Relaxed structures from a DFT study of an adatom of Al on free-standing monolayer InSe

They can include metastable forms and reference structures, such as a clean host or a free molecule. Learned potentials proposed many of the starting structures, and made any amorphous part.

A slab (AlIn72Se72, net moment 1 μB), relaxed in HSE06:
145
Lattice="24.2335 0 0 -12.1167 20.9868 0 0 0 21" pbc="T T F"
Se 2.064 6.075 7.76
Se 7.891 16.164 7.762
Se -8.044 16.288 7.848
Se -6.011 19.81 7.847
Se 8.11 2.335 7.905
Se 12.137 2.332 7.913
Se 16.176 2.322 7.906
Se 20.241 2.305 7.891
Se 4.084 2.387 7.897
Se 0.104 2.474 7.887
Se 10.112 5.829 7.918
Se 14.151 5.822 7.914
Se 18.195 5.817 7.906
Se -2.012 5.859 7.897
Se 6.074 5.867 7.913
Se -4.041 9.335 7.907
Se 8.079 9.327 7.918
Se 12.124 9.316 7.918
Se 16.166 9.31 7.913
Se -0.016 9.384 7.902
Se 4.052 9.383 7.908
Se -6.057 12.815 7.913
Se -2.034 12.844 7.907
Se 1.996 12.84 7.907
Se 6.019 12.788 7.908
Se 10.074 12.794 7.913
Se 14.15 12.796 7.906
Se -4.046 16.328 7.914
Se -0.023 16.328 7.907
Se 3.984 16.31 7.902
Se 12.091 16.255 7.896
Se 10.03 19.662 7.885
Se -2.009 19.826 7.914
Se 2.013 19.819 7.907
Se 6.039 19.8 7.899
Se -10.159 19.855 8.063
In 2.117 3.809 9.027
In 9.881 17.252 9.028
In 4.132 0.011 9.136
In -1.966 3.505 9.119
In 18.217 3.474 9.142
In 0.005 7.048 9.132
In 14.172 17.401 9.136
In -6.071 17.497 9.15
In 6.016 17.459 9.133
In 8.101 20.938 9.12
In 8.086 0.001 9.159
In 12.124 0.003 9.17
In 6.105 3.528 9.15
In 10.122 3.497 9.17
In 14.161 3.49 9.165
In -4.03 7.004 9.159
In 8.099 7.003 9.175
In 12.134 6.986 9.173
In 16.175 6.979 9.165
In 4.071 7.071 9.166
In -2.038 10.521 9.167
In 2.015 10.517 9.166
In 6.067 10.489 9.192
In 10.102 10.471 9.175
In 14.15 10.472 9.17
In 18.176 10.486 9.17
In 8.03 13.927 9.167
In 12.114 13.936 9.151
In -8.074 13.984 9.16
In -4.05 13.998 9.169
In -0.018 14.002 9.168
In 4.017 13.985 9.166
In -2.03 17.495 9.169
In 1.988 17.492 9.168
In 4.037 20.976 9.159
In 1.162 1.022 9.889
In 11.816 19.479 9.885
In 4.047 0.038 11.931
In 20.215 0.016 11.918
In 2.057 3.526 11.87
In 6.09 3.518 11.946
In 18.188 3.49 11.942
In 22.208 3.473 11.917
In 0.022 6.993 11.937
In 12.115 13.954 11.946
In 10.094 17.445 11.871
In 6.072 17.471 11.938
In 14.106 17.462 11.931
In 12.123 0 11.969
In 10.112 3.494 11.969
In 14.152 3.49 11.965
In -4.025 6.988 11.957
In 4.027 6.998 11.97
In 8.09 7 11.973
In 12.13 6.988 11.973
In 16.171 6.986 11.965
In -6.055 10.488 11.969
In -2.027 10.501 11.965
In 2.017 10.501 11.964
In 6.065 10.49 11.987
In 10.099 10.48 11.973
In 14.147 10.482 11.969
In -8.082 14.008 11.964
In -4.047 13.996 11.966
In -0.01 13.998 11.968
In 4.032 13.99 11.965
In 8.071 14 11.97
In -6.087 17.506 11.959
In -2.028 17.494 11.966
In 2.009 17.492 11.965
In -4.056 20.981 11.964
In 4.052 20.979 11.957
Al -12.088 20.967 12.27
Se 0.015 2.267 13.154
Se 8.085 2.331 13.214
Se 12.132 2.331 13.224
Se 16.177 2.324 13.21
Se 20.207 2.325 13.203
Se 4.042 2.368 13.172
Se -1.991 5.804 13.181
Se 2.013 5.832 13.227
Se 6.06 5.84 13.212
Se 10.107 5.825 13.225
Se 14.152 5.821 13.221
Se 18.193 5.815 13.209
Se -4.034 9.318 13.22
Se -0.005 9.323 13.2
Se 4.032 9.331 13.224
Se 8.084 9.324 13.24
Se 12.125 9.321 13.225
Se 16.164 9.315 13.224
Se -6.066 12.826 13.214
Se -2.028 12.831 13.223
Se 2.01 12.831 13.221
Se 6.052 12.83 13.224
Se 10.089 12.818 13.213
Se 14.141 12.819 13.214
Se -8.086 16.332 13.233
Se -4.059 16.335 13.205
Se -0.009 16.328 13.223
Se 4.041 16.329 13.201
Se 8.073 16.328 13.226
Se 12.086 16.302 13.173
Se -10.137 19.843 13.166
Se -6.07 19.824 13.234
Se -2.024 19.828 13.214
Se 2.031 19.821 13.22
Se 6.095 19.81 13.181
Se 10.16 19.838 13.161

A slab (AlIn72Se72, charge +2, net moment 1 μB), relaxed in HSE06:
145
Lattice="24.2335 0 0 -12.1167 20.9868 0 0 0 21" pbc="T T F"
Se 0 2.461 7.196
Se -9.986 19.757 7.195
Se 9.986 19.757 7.197
Se 4.069 2.35 7.35
Se 8.094 2.332 7.399
Se 12.118 2.328 7.411
Se 16.141 2.331 7.401
Se 20.165 2.349 7.353
Se 6.065 5.843 7.399
Se 10.101 5.831 7.407
Se 14.134 5.831 7.408
Se 18.169 5.842 7.401
Se -2.028 5.862 7.39
Se 2.029 5.863 7.389
Se -4.039 9.335 7.415
Se 0.001 9.341 7.408
Se 4.04 9.335 7.415
Se 8.075 9.329 7.41
Se 12.117 9.324 7.407
Se 16.16 9.329 7.41
Se -6.051 12.82 7.414
Se -2.016 12.826 7.419
Se 2.018 12.826 7.419
Se 6.052 12.821 7.416
Se 10.09 12.813 7.399
Se 14.144 12.812 7.398
Se -8.054 16.298 7.387
Se -4.026 16.316 7.406
Se 0.001 16.321 7.419
Se 4.027 16.316 7.408
Se 8.054 16.299 7.39
Se 12.116 16.289 7.351
Se -6.024 19.813 7.388
Se -2.011 19.818 7.415
Se 2.013 19.817 7.417
Se 6.026 19.812 7.391
In 0 0.001 8.029
In 4.062 0.007 8.547
In 2.037 3.514 8.549
In 22.198 3.514 8.55
In 10.092 17.466 8.55
In 14.142 17.466 8.548
In 20.172 0.007 8.55
In 6.096 3.519 8.638
In 18.139 3.519 8.641
In 0 7.021 8.647
In 12.117 13.949 8.639
In -6.036 17.476 8.644
In 6.037 17.476 8.648
In 8.105 0.009 8.662
In 12.118 0.003 8.675
In 16.13 0.009 8.665
In 10.111 3.506 8.664
In 14.124 3.506 8.666
In 4.06 7.014 8.663
In 8.092 7.002 8.663
In 12.117 6.995 8.667
In 16.143 7.002 8.665
In 20.175 7.014 8.664
In -2.02 10.5 8.673
In 2.021 10.501 8.674
In 6.062 10.492 8.674
In 10.098 10.478 8.664
In 14.136 10.478 8.663
In 18.173 10.492 8.674
In -4.032 13.987 8.672
In 0.001 13.991 8.678
In 4.034 13.987 8.674
In 8.073 13.964 8.664
In 16.162 13.964 8.661
In -2.012 17.486 8.673
In 2.014 17.486 8.675
In 0.001 0 10.791
In 4.14 0.092 11.36
In 20.095 0.092 11.363
In 2.15 3.539 11.362
In 6.126 3.536 11.442
In 18.109 3.536 11.445
In 22.084 3.54 11.363
In 0.001 7.001 11.442
In 12.117 13.913 11.443
In 10.127 17.355 11.363
In 14.108 17.355 11.361
In -6.053 17.486 11.44
In 6.054 17.486 11.444
In 8.097 0.01 11.464
In 12.117 0.003 11.477
In 16.137 0.01 11.467
In 10.114 3.506 11.466
In 14.12 3.506 11.468
In 4.058 7.007 11.465
In 8.094 7.005 11.466
In 12.117 6.995 11.468
In 16.14 7.005 11.467
In 20.176 7.007 11.466
In -2.018 10.495 11.474
In 2.019 10.495 11.474
In 6.062 10.491 11.476
In 10.097 10.475 11.466
In 14.137 10.475 11.466
In 18.172 10.492 11.476
In -4.037 13.991 11.473
In 0.001 13.991 11.478
In 4.038 13.991 11.475
In 8.078 13.969 11.466
In 16.157 13.969 11.463
In -2.018 17.487 11.473
In 2.019 17.487 11.475
Se 0.001 2.15 12.456
Se -10.253 19.911 12.456
Se 10.256 19.911 12.457
Se 4.067 2.347 12.691
Se 8.086 2.335 12.724
Se 12.117 2.333 12.733
Se 16.149 2.336 12.726
Se 20.168 2.348 12.693
Se -2.01 5.788 12.692
Se 2.011 5.787 12.691
Se 6.066 5.834 12.724
Se 10.099 5.83 12.727
Se 14.135 5.831 12.728
Se 18.169 5.834 12.725
Se -4.036 9.321 12.731
Se 0 9.305 12.724
Se 4.037 9.32 12.731
Se 8.079 9.327 12.732
Se 12.117 9.326 12.727
Se 16.155 9.327 12.732
Se -6.063 12.832 12.729
Se -2.022 12.824 12.732
Se 2.022 12.824 12.733
Se 6.064 12.831 12.731
Se 10.098 12.816 12.724
Se 14.138 12.817 12.724
Se -4.058 16.334 12.723
Se 0 16.326 12.733
Se 4.059 16.334 12.725
Se 12.118 16.291 12.691
Se -8.109 16.352 12.689
Se 8.111 16.352 12.692
Se -6.1 19.834 12.689
Se -2.027 19.821 12.73
Se 2.027 19.822 12.732
Se 6.101 19.835 12.692
Al 0.001 0 13.805

A slab (AlIn72Se72, charge +2, net moment 1 μB), relaxed in HSE06:
145
Lattice="24.2335 0 0 -12.1167 20.9868 0 0 0 21" pbc="T T F"
Se 0.022 2.345 7.285
Se 20.173 2.344 7.284
Se -2.019 5.893 7.318
Se -10.042 19.789 7.317
Se 6.004 19.789 7.317
Se 10.097 19.796 7.285
Se 4.066 2.33 7.387
Se 8.083 2.334 7.406
Se 12.111 2.334 7.406
Se 16.129 2.33 7.387
Se 6.067 5.834 7.407
Se 10.097 5.831 7.413
Se 14.128 5.835 7.407
Se 2.032 5.854 7.387
Se 18.163 5.854 7.387
Se -4.043 9.347 7.389
Se 0.004 9.347 7.39
Se 4.043 9.331 7.406
Se 8.079 9.327 7.413
Se 12.116 9.327 7.413
Se 16.152 9.331 7.406
Se -6.058 12.826 7.4
Se -2.019 12.831 7.397
Se 2.019 12.826 7.4
Se 6.057 12.82 7.406
Se 10.097 12.816 7.407
Se 14.138 12.82 7.406
Se -8.063 16.31 7.39
Se -4.034 16.32 7.397
Se -0.005 16.32 7.396
Se 4.025 16.31 7.389
Se 8.063 16.3 7.387
Se 12.132 16.3 7.387
Se -6.04 19.815 7.389
Se -2.019 19.82 7.4
Se 2.001 19.815 7.389
In -2.02 3.537 8.443
In -12.083 20.967 8.443
In 8.044 20.968 8.443
In 2.032 3.505 8.549
In 18.163 3.505 8.549
In 10.097 17.475 8.549
In -4.042 7.025 8.622
In 0.004 7.025 8.623
In -2.019 10.509 8.649
In -10.074 17.472 8.622
In -6.045 17.481 8.649
In 2.006 17.482 8.649
In 6.035 17.471 8.622
In -8.051 20.975 8.622
In 4.012 20.975 8.622
In 8.089 0.001 8.658
In 12.106 0.001 8.658
In 6.085 3.511 8.66
In 10.097 3.504 8.667
In 14.11 3.511 8.66
In 4.064 7.012 8.66
In 8.087 7.001 8.671
In 12.108 7.001 8.671
In 16.131 7.012 8.66
In -6.064 10.503 8.658
In 2.026 10.503 8.658
In 6.064 10.49 8.667
In 10.097 10.483 8.671
In 14.131 10.49 8.667
In -8.073 13.981 8.658
In -4.037 13.992 8.656
In -0.001 13.992 8.656
In 4.034 13.981 8.658
In 8.076 13.962 8.66
In 12.119 13.962 8.66
In -2.019 17.487 8.656
In -2.02 3.631 11.229
In -12.001 20.92 11.228
In 7.962 20.921 11.229
In 2.201 3.603 11.361
In 17.994 3.603 11.361
In -4.049 7.024 11.424
In 0.01 7.024 11.424
In -2.019 10.504 11.45
In 10.097 17.279 11.362
In -10.078 17.466 11.424
In -6.049 17.484 11.45
In 2.011 17.484 11.45
In 6.039 17.466 11.424
In -8.048 20.981 11.424
In 4.01 20.982 11.424
In 8.087 -0.001 11.458
In 12.108 -0.001 11.458
In 6.098 3.513 11.464
In 10.097 3.504 11.469
In 14.097 3.513 11.464
In 4.071 7.023 11.464
In 8.087 7.001 11.473
In 12.107 7.001 11.473
In 16.123 7.023 11.464
In -6.062 10.502 11.459
In 2.023 10.502 11.459
In 6.064 10.49 11.47
In 10.097 10.483 11.473
In 14.131 10.49 11.47
In 8.071 13.95 11.464
In 12.124 13.949 11.464
In -8.072 13.984 11.458
In -4.037 13.992 11.457
In -0.002 13.992 11.457
In 4.034 13.984 11.458
In -2.019 17.487 11.457
Se -0.087 2.282 12.574
Se 20.282 2.282 12.575
Se 10.098 19.921 12.573
Se 4.038 2.326 12.702
Se 8.081 2.326 12.727
Se 12.114 2.326 12.727
Se 16.158 2.326 12.702
Se -2.019 5.809 12.663
Se 2.014 5.831 12.703
Se 6.06 5.831 12.729
Se 10.097 5.828 12.732
Se 14.134 5.831 12.729
Se 18.181 5.831 12.702
Se -4.036 9.32 12.706
Se -0.002 9.32 12.706
Se 4.035 9.333 12.727
Se 8.077 9.328 12.732
Se 12.118 9.328 12.732
Se 16.159 9.333 12.727
Se -6.056 12.826 12.718
Se -2.019 12.823 12.714
Se 2.017 12.826 12.718
Se 6.052 12.826 12.727
Se 10.097 12.823 12.729
Se 14.143 12.826 12.727
Se -8.083 16.329 12.706
Se -4.041 16.324 12.714
Se 0.002 16.324 12.714
Se 4.044 16.329 12.706
Se 8.074 16.327 12.702
Se 12.121 16.327 12.702
Se -10.115 19.831 12.663
Se -6.066 19.823 12.706
Se -2.019 19.819 12.718
Se 2.027 19.823 12.706
Se 6.077 19.831 12.663
Al 22.215 1.165 13.716

A slab (AlIn72Se72, charge +1), relaxed in HSE06:
145
Lattice="24.2335 0 0 -12.1167 20.9868 0 0 0 21" pbc="T T F"
Se 0.013 2.34 6.975
Se 4.05 2.332 7.029
Se 8.08 2.333 7.039
Se 12.114 2.333 7.039
Se 16.144 2.332 7.029
Se 20.181 2.339 6.975
Se 2.025 5.839 7.029
Se 6.061 5.832 7.04
Se 10.097 5.831 7.042
Se 14.132 5.832 7.04
Se 18.169 5.839 7.029
Se -2.02 5.862 6.991
Se -4.042 9.336 7.031
Se 0.002 9.336 7.031
Se 4.041 9.329 7.039
Se 8.078 9.327 7.042
Se 12.115 9.327 7.042
Se 16.153 9.329 7.039
Se -6.059 12.825 7.035
Se -2.02 12.828 7.033
Se 2.019 12.825 7.035
Se 6.058 12.823 7.039
Se 10.097 12.821 7.04
Se 14.136 12.823 7.039
Se -8.072 16.316 7.031
Se -4.037 16.322 7.033
Se -0.003 16.322 7.033
Se 4.032 16.316 7.031
Se 8.072 16.313 7.029
Se 12.121 16.313 7.029
Se -10.069 19.804 6.991
Se -6.05 19.818 7.031
Se -2.02 19.82 7.035
Se 2.01 19.819 7.031
Se 6.03 19.804 6.991
Se 10.097 19.805 6.975
In -2.02 3.516 8.177
In 2.025 3.501 8.246
In 18.169 3.501 8.246
In 10.097 17.482 8.246
In -12.101 20.977 8.176
In 8.061 20.977 8.177
In 8.083 0.001 8.291
In 12.111 0.001 8.291
In 6.069 3.503 8.292
In 10.097 3.501 8.295
In 14.124 3.503 8.292
In -4.042 7.008 8.271
In 0.002 7.008 8.272
In 4.049 7.003 8.292
In 8.081 6.998 8.297
In 12.112 6.998 8.297
In 16.145 7.003 8.292
In -6.062 10.498 8.291
In -2.02 10.5 8.286
In 2.022 10.498 8.291
In 6.061 10.492 8.295
In 10.097 10.488 8.297
In 14.133 10.492 8.295
In -8.076 13.986 8.291
In -4.039 13.991 8.29
In -0.001 13.991 8.29
In 4.036 13.986 8.291
In 8.076 13.978 8.292
In 12.117 13.978 8.292
In -10.088 17.481 8.271
In -6.053 17.485 8.286
In -2.02 17.488 8.29
In 2.013 17.485 8.286
In 6.048 17.481 8.272
In -8.066 20.982 8.271
In 4.026 20.982 8.271
In -2.02 3.559 10.967
In -12.064 20.956 10.967
In 8.024 20.956 10.967
In 4.053 -0.001 11.072
In 8.082 0 11.091
In 12.112 0 11.09
In 16.141 -0.001 11.072
In 2.092 3.54 11.053
In 6.075 3.504 11.093
In 10.097 3.501 11.096
In 14.119 3.504 11.093
In 18.103 3.539 11.053
In -4.045 7.008 11.072
In 0.006 7.008 11.072
In 4.053 7.007 11.093
In 8.082 6.998 11.098
In 12.112 6.998 11.098
In 16.141 7.007 11.093
In -6.061 10.497 11.091
In -2.02 10.498 11.085
In 2.021 10.497 11.091
In 6.061 10.492 11.096
In 10.097 10.488 11.098
In 14.133 10.492 11.096
In -8.076 13.987 11.091
In -4.039 13.991 11.09
In -0.001 13.992 11.09
In 4.036 13.987 11.091
In 8.074 13.973 11.093
In 12.119 13.973 11.093
In 10.097 17.405 11.053
In -10.09 17.477 11.072
In -6.054 17.486 11.085
In -2.02 17.488 11.09
In 2.015 17.486 11.085
In 6.05 17.477 11.072
Se -0.033 2.313 12.26
Se 4.038 2.328 12.34
Se 16.156 2.328 12.34
Se 20.226 2.313 12.261
Se -2.02 5.815 12.316
Se 2.015 5.831 12.34
Se 18.179 5.831 12.34
Se -4.038 9.322 12.339
Se -0.002 9.322 12.34
Se -6.058 12.826 12.347
Se -2.02 12.824 12.345
Se 2.018 12.826 12.347
Se -8.082 16.327 12.339
Se -4.041 16.324 12.345
Se 0.001 16.324 12.345
Se 4.042 16.327 12.339
Se 8.074 16.326 12.34
Se 12.119 16.326 12.34
Se -10.111 19.828 12.316
Se -6.064 19.822 12.339
Se -2.02 19.82 12.347
Se 2.024 19.822 12.339
Se 6.071 19.828 12.316
Se 10.097 19.858 12.26
Se 8.078 2.329 12.351
Se 12.115 2.329 12.351
Se 6.058 5.83 12.352
Se 10.097 5.829 12.354
Se 14.136 5.83 12.351
Se 4.037 9.329 12.351
Se 8.077 9.328 12.354
Se 12.117 9.328 12.354
Se 16.157 9.329 12.351
Se 6.055 12.826 12.351
Se 10.097 12.825 12.352
Se 14.138 12.826 12.351
Al 22.216 1.165 14.025

A slab (AlIn72Se72, charge +1), relaxed in HSE06:
145
Lattice="24.2335 0 0 -12.1167 20.9868 0 0 0 21" pbc="T T F"
Se 0.002 2.393 6.91
Se -10.043 19.792 6.909
Se 10.044 19.79 6.906
Se 4.056 2.342 6.99
Se 8.086 2.333 7.021
Se 12.117 2.331 7.026
Se 16.149 2.333 7.019
Se 20.181 2.34 6.99
Se -2.023 5.847 7.01
Se 2.026 5.846 7.01
Se 6.064 5.836 7.021
Se 10.1 5.831 7.026
Se 14.135 5.831 7.025
Se 18.172 5.837 7.019
Se -4.039 9.332 7.025
Se 0.001 9.336 7.02
Se 4.041 9.332 7.026
Se 8.078 9.329 7.026
Se 12.117 9.326 7.025
Se 16.158 9.329 7.025
Se -6.054 12.823 7.025
Se -2.017 12.826 7.026
Se 2.019 12.826 7.026
Se 6.056 12.823 7.026
Se 10.095 12.819 7.019
Se 14.14 12.819 7.019
Se -8.065 16.311 7.01
Se -4.031 16.32 7.02
Se 0.001 16.323 7.026
Se 4.033 16.32 7.02
Se 8.068 16.312 7.011
Se 12.117 16.307 6.99
Se -6.041 19.818 7.01
Se -2.015 19.82 7.026
Se 2.016 19.82 7.025
Se 6.044 19.818 7.011
In -0.001 -0.001 7.973
In 4.049 0.004 8.216
In 20.188 0.002 8.218
In -2.024 3.504 8.213
In 2.028 3.505 8.216
In -10.094 17.482 8.213
In 10.096 17.483 8.218
In 8.091 0.004 8.275
In 12.118 0.002 8.283
In 16.145 0.004 8.274
In 6.075 3.507 8.265
In 10.104 3.502 8.28
In 14.131 3.502 8.279
In 18.161 3.507 8.263
In 0.001 7.008 8.264
In 4.049 7.005 8.275
In 8.085 6.999 8.28
In 12.118 6.996 8.282
In 16.15 6.999 8.279
In 20.186 7.005 8.274
In -6.059 10.493 8.282
In -2.019 10.498 8.28
In 2.021 10.498 8.281
In 6.061 10.493 8.283
In 10.099 10.487 8.279
In 14.136 10.487 8.279
In -4.035 13.99 8.28
In 0.001 13.992 8.282
In 4.037 13.99 8.28
In 8.076 13.98 8.274
In 12.118 13.975 8.263
In 16.16 13.979 8.274
In -6.047 17.484 8.264
In -2.015 17.488 8.28
In 2.017 17.488 8.28
In 6.049 17.484 8.264
In 12.113 20.984 10.743
In 4.082 0.04 11.021
In 20.16 0.036 11.024
In 2.076 3.515 11.021
In 22.157 3.518 11.019
In 10.111 17.441 11.025
In 14.125 17.43 11.019
In 8.088 0.005 11.076
In 12.119 0.002 11.084
In 16.15 0.005 11.075
In 6.091 3.517 11.067
In 10.106 3.502 11.081
In 14.13 3.502 11.08
In 18.146 3.515 11.065
In 0.001 6.999 11.062
In 4.048 7.001 11.076
In 8.086 7.001 11.081
In 12.118 6.996 11.082
In 16.15 7.001 11.08
In 20.187 7.002 11.074
In -6.058 10.493 11.082
In -2.018 10.495 11.08
In 2.02 10.495 11.08
In 6.061 10.494 11.084
In 10.098 10.486 11.08
In 14.137 10.486 11.08
In -4.037 13.992 11.08
In 0.001 13.992 11.082
In 4.039 13.992 11.08
In 8.079 13.984 11.075
In 12.117 13.958 11.065
In 16.157 13.981 11.074
In -6.054 17.488 11.061
In -2.018 17.489 11.08
In 2.021 17.489 11.08
In 6.057 17.488 11.062
Se -0.001 2.242 12.198
Se -10.175 19.865 12.2
Se 10.176 19.866 12.214
Se 4.049 2.338 12.311
Se 8.081 2.333 12.334
Se 12.118 2.332 12.339
Se 16.155 2.333 12.333
Se 20.188 2.337 12.311
Se -2.013 5.808 12.313
Se 2.015 5.807 12.314
Se 6.061 5.832 12.334
Se 10.098 5.83 12.338
Se 14.137 5.83 12.337
Se 18.175 5.831 12.333
Se -4.036 9.324 12.336
Se 0.001 9.316 12.331
Se 4.038 9.324 12.336
Se 8.079 9.329 12.339
Se 12.118 9.328 12.337
Se 16.157 9.328 12.338
Se -6.06 12.83 12.336
Se -2.02 12.825 12.336
Se 2.022 12.825 12.336
Se 6.062 12.831 12.336
Se 10.098 12.825 12.333
Se 14.137 12.825 12.333
Se -8.094 16.34 12.313
Se -4.048 16.33 12.331
Se 0.001 16.325 12.336
Se 4.05 16.329 12.332
Se 8.097 16.341 12.313
Se 12.118 16.315 12.311
Se -6.081 19.828 12.313
Se -2.023 19.822 12.336
Se 2.026 19.822 12.336
Se 6.083 19.828 12.313
Al 0.002 0.001 14.094

A slab (AlIn72Se72, net moment 1 μB), relaxed in HSE06:
145
Lattice="24.2335 0 0 -12.1167 20.9868 0 0 0 21" pbc="T T F"
Se 20.115 2.273 6.836
Se 18.17 5.831 6.947
Se -2.007 5.92 6.854
Se 8.061 2.331 7.004
Se 12.098 2.328 6.983
Se 16.127 2.325 6.96
Se -0.073 2.371 6.968
Se 3.996 2.354 7.028
Se 2.015 5.824 7.013
Se 6.053 5.831 7.01
Se 10.087 5.828 6.999
Se 14.124 5.828 6.97
Se 0.007 9.348 6.981
Se 4.039 9.321 7.006
Se 8.074 9.323 7.005
Se 12.109 9.327 6.99
Se 16.148 9.333 6.969
Se -4.048 9.353 6.959
Se -6.066 12.839 6.979
Se -2.021 12.837 6.981
Se 2.022 12.827 6.992
Se 6.058 12.82 7.004
Se 10.094 12.822 7.002
Se 14.129 12.827 6.993
Se -8.085 16.332 6.996
Se -4.044 16.326 6.993
Se -0.003 16.322 6.99
Se 4.034 16.314 6.991
Se 8.078 16.319 6.998
Se 12.108 16.318 6.997
Se -10.135 19.844 7.028
Se -6.052 19.816 6.979
Se -2.027 19.819 6.994
Se 2.006 19.812 6.98
Se 6.041 19.798 6.973
Se 10.102 19.823 7.008
In 4.042 -0.001 8.205
In 12.116 -0.001 8.24
In 16.148 -0.001 8.222
In 20.168 0.021 8.204
In 6.041 3.5 8.248
In 10.093 3.496 8.248
In 14.128 3.496 8.227
In 18.187 3.479 8.177
In 22.047 3.583 8.169
In -4.022 6.994 8.18
In -0.032 7.005 8.218
In 12.119 6.993 8.24
In 16.158 6.99 8.21
In -2.026 10.498 8.226
In 2.017 10.498 8.25
In 14.136 10.487 8.237
In 18.17 10.497 8.223
In -4.043 13.988 8.239
In -0.001 13.989 8.243
In 16.151 13.99 8.242
In -6.06 17.488 8.245
In -2.019 17.485 8.245
In 2.018 17.487 8.242
In 6.05 17.484 8.245
In 14.122 17.493 8.234
In -4.04 20.983 8.249
In -0.044 0.082 8.252
In 1.92 3.493 8.255
In 4.029 6.992 8.263
In 8.076 6.995 8.261
In 6.055 10.49 8.26
In 10.096 10.489 8.253
In 4.035 13.99 8.253
In 8.075 13.99 8.256
In 12.113 13.986 8.253
In 10.091 17.491 8.252
In 12.13 -0.002 11.039
In 16.162 0.005 11.021
In 20.192 0.036 11.008
In -1.894 3.455 11.008
In 6.136 3.52 11.049
In 10.123 3.495 11.047
In 14.153 3.494 11.025
In 18.221 3.482 10.979
In -4.018 6.975 10.981
In -0.036 6.984 11.022
In 12.127 6.99 11.039
In 16.166 6.984 11.008
In -2.026 10.485 11.025
In 2.014 10.489 11.047
In 14.141 10.478 11.037
In 18.18 10.481 11.022
In -4.036 13.977 11.038
In 0.001 13.984 11.043
In 16.166 13.963 11.041
In 14.148 17.392 11.034
In -6.047 17.471 11.045
In -2.011 17.48 11.043
In 2.024 17.488 11.041
In 6.06 17.492 11.042
In 10.097 17.486 11.048
In -8.015 20.946 10.99
In -4.019 20.978 11.049
In -0.015 0.046 11.056
In 1.955 3.489 11.057
In 4.032 6.986 11.059
In 8.085 6.997 11.061
In 6.054 10.489 11.059
In 10.099 10.486 11.053
In 4.037 13.99 11.051
In 8.075 13.989 11.055
In 12.113 13.973 11.053
Se 18.192 5.814 12.234
Se -10.065 19.792 12.25
Se 4.061 2.308 12.255
Se 8.109 2.32 12.316
Se 12.136 2.328 12.295
Se 16.178 2.338 12.258
Se 20.22 2.346 12.261
Se -2.034 5.826 12.275
Se 1.997 5.824 12.293
Se 6.061 5.827 12.322
Se 10.108 5.825 12.302
Se 14.15 5.826 12.28
Se -4.042 9.312 12.262
Se -0.008 9.318 12.282
Se 4.033 9.319 12.309
Se 8.078 9.326 12.313
Se 12.122 9.32 12.298
Se 16.162 9.311 12.276
Se -6.052 12.808 12.293
Se -2.019 12.815 12.29
Se 2.018 12.821 12.303
Se 6.056 12.823 12.309
Se 10.094 12.817 12.309
Se 14.14 12.811 12.296
Se -8.059 16.294 12.309
Se -4.032 16.311 12.296
Se 0.006 16.318 12.297
Se 4.041 16.325 12.3
Se 8.079 16.324 12.304
Se 12.115 16.31 12.313
Se -6.04 19.806 12.31
Se -2.005 19.813 12.298
Se 2.031 19.821 12.289
Se 6.07 19.832 12.273
Se 10.09 19.831 12.278
Se 0.276 2.162 12.628
Al 2.231 1.021 14.164
